Relaxed structures: Pnma PtSi(101) on P-3m1 CaCd2P2(0001)

2 cells of PtSi(101) on 4 of CaCd2P2(0001), with [010] along [1-100]; the film is strained by +4.8% and +2.7% in the plane and −2.9% along its normal. The learned potential PET-MAD placed the film on the substrate, for up to three pairs of terminations. DFT then relaxed up to 6 Å on each side of the interface, with the rest of the substrate held and the rest of the film rigid, and the same atoms of each slab alone.

The interface (16 Ca, 32 Cd, 32 P, 24 Pt and 24 Si atoms), relaxed in r2SCAN+rVV10:
128
Lattice="0 7.4086 0 -8.5548 0 0 0 0 51.2" pbc="T T F"
Cd -6.419 1.237 6.577
Cd -2.141 1.237 6.577
Cd -4.28 4.941 6.577
Cd -0.003 4.941 6.577
P -4.281 2.471 7.115
P -0.004 2.471 7.115
P -6.42 6.176 7.115
P -2.143 6.176 7.115
Ca -4.277 0.002 8.899
Ca 0 0.002 8.899
Ca -6.416 3.706 8.899
Ca -2.138 3.706 8.899
P -6.416 1.235 10.557
P -2.139 1.235 10.557
P -4.277 4.939 10.557
P 0 4.939 10.557
Cd -4.277 2.47 11.394
Cd 0 2.47 11.394
Cd -6.416 6.174 11.394
Cd -2.139 6.174 11.394
Cd -6.416 1.235 13.325
Cd -2.139 1.235 13.325
Cd -4.277 4.939 13.325
Cd 0 4.939 13.325
P -4.277 2.47 14.185
P 0 2.47 14.185
P -6.416 6.174 14.185
P -2.139 6.174 14.185
Ca -4.277 0 15.865
Ca 0 0 15.865
Ca -6.416 3.704 15.865
Ca -2.139 3.704 15.865
P -6.416 1.235 17.545
P -2.139 1.235 17.545
P -4.277 4.939 17.545
P 0 4.939 17.545
Cd -4.277 2.47 18.405
Cd 0 2.47 18.405
Cd -6.416 6.174 18.405
Cd -2.139 6.174 18.405
Cd -6.416 1.235 20.336
Cd -2.139 1.235 20.336
Cd -4.277 4.939 20.336
Cd 0 4.939 20.336
P -4.277 2.47 21.196
P 0 2.47 21.196
P -6.416 6.174 21.196
P -2.139 6.174 21.196
Ca -4.277 0 22.876
Ca 0 0 22.876
Ca -6.416 3.704 22.876
Ca -2.139 3.704 22.876
P -6.416 1.235 24.556
P -2.139 1.235 24.556
P -4.277 4.939 24.556
P 0 4.939 24.556
Cd -4.277 2.47 25.416
Cd 0 2.47 25.416
Cd -6.416 6.174 25.416
Cd -2.139 6.174 25.416
Cd -6.416 1.235 27.347
Cd -2.139 1.235 27.347
Cd -4.277 4.939 27.347
Cd 0 4.939 27.347
P -8.554 2.479 28.209
P -4.282 2.474 28.185
P -6.407 6.151 28.2
P -2.149 6.154 28.189
Ca -4.313 0.023 29.806
Ca -8.531 7.343 29.839
Ca -2.207 3.717 29.915
Ca -6.349 3.709 29.965
P -2.167 1.157 31.237
P -6.455 1.237 31.426
P -8.473 5.013 31.734
Cd -0.095 2.427 32.038
P -4.237 4.723 32.011
Cd -2.189 6.216 32.355
Cd -4.252 2.013 32.515
Cd -6.233 6.312 32.532
Pt -8.381 5.52 34.287
Pt -3.89 3.916 34.438
Si -1.32 0.117 34.602
Pt -3.912 0.171 34.613
Si -1.401 3.698 34.559
Pt -8.281 1.895 34.651
Si -6.383 0.109 35.124
Si -6.404 3.878 35.097
Si -4.299 2.07 35.883
Si -4.347 5.692 35.931
Si -0.693 5.625 36.563
Pt -6.649 2.026 36.836
Si -0.71 1.961 36.771
Pt -2.396 3.784 36.84
Pt -6.801 5.707 36.768
Pt -2.3 0.052 36.885
Pt -4.218 1.923 38.291
Pt -4.244 5.625 38.308
Pt -8.414 0.162 38.377
Pt -8.453 3.854 38.353
Si -5.923 0.093 38.462
Si -5.939 3.82 38.472
Si -2.401 0.118 39.195
Si -2.401 3.823 39.195
Si -0.248 1.991 39.901
Si -0.248 5.695 39.901
Si -5.232 1.974 40.645
Si -5.232 5.679 40.645
Pt -2.736 1.976 40.731
Pt -2.736 5.681 40.731
Pt -6.923 0.12 40.787
Pt -6.923 3.825 40.787
Pt -0.293 1.972 42.227
Pt -0.293 5.676 42.227
Pt -4.446 0.13 42.283
Pt -4.446 3.835 42.283
Si -1.892 0.122 42.426
Si -1.892 3.826 42.426
Si -6.787 0.122 43.188
Si -6.787 3.826 43.188
Si -4.698 1.977 44.047
Si -4.698 5.681 44.047
Pt -7.173 1.972 44.503
Pt -7.173 5.677 44.503
Pt -2.749 0.111 44.564
Si -1.169 1.966 44.636
Pt -2.749 3.815 44.564
Si -1.169 5.67 44.636

The strained slab of Pnma PtSi(101) alone (24 Pt and 24 Si atoms), relaxed in r2SCAN+rVV10:
48
Lattice="0 7.4086 0 -8.5548 0 0 0 0 24" pbc="T T F"
Si -1.458 3.405 6.895
Si -1.464 7.109 6.896
Pt -8.479 1.478 6.977
Pt -8.477 5.188 6.977
Pt -3.955 3.674 7.096
Pt -3.958 7.378 7.095
Si -6.415 0.123 7.58
Si -6.414 3.83 7.58
Si -4.37 1.83 8.383
Si -4.369 5.535 8.383
Si -0.697 1.889 9.125
Si -0.696 5.594 9.125
Pt -6.762 2.033 9.264
Pt -6.761 5.737 9.267
Pt -2.286 0.026 9.354
Pt -2.285 3.731 9.354
Pt -4.223 1.83 10.779
Pt -4.223 5.534 10.78
Si -5.91 0.03 10.927
Pt -8.406 0.133 10.872
Si -5.911 3.733 10.928
Pt -8.405 3.837 10.873
Si -2.388 0.089 11.658
Si -2.388 3.794 11.658
Si -0.235 1.962 12.364
Si -0.235 5.666 12.364
Si -5.219 1.945 13.108
Si -5.219 5.65 13.108
Pt -2.723 1.947 13.194
Pt -2.723 5.652 13.194
Pt -6.91 0.091 13.25
Pt -6.91 3.796 13.25
Pt -4.433 0.101 14.746
Pt -0.28 1.943 14.69
Pt -4.433 3.806 14.746
Pt -0.28 5.647 14.69
Si -1.879 0.093 14.889
Si -1.879 3.797 14.889
Si -6.774 0.093 15.651
Si -6.774 3.797 15.651
Si -4.685 1.948 16.51
Si -4.685 5.652 16.51
Pt -2.736 0.082 17.026
Pt -7.16 1.943 16.966
Pt -2.736 3.786 17.026
Pt -7.16 5.648 16.966
Si -1.156 1.937 17.099
Si -1.156 5.641 17.099
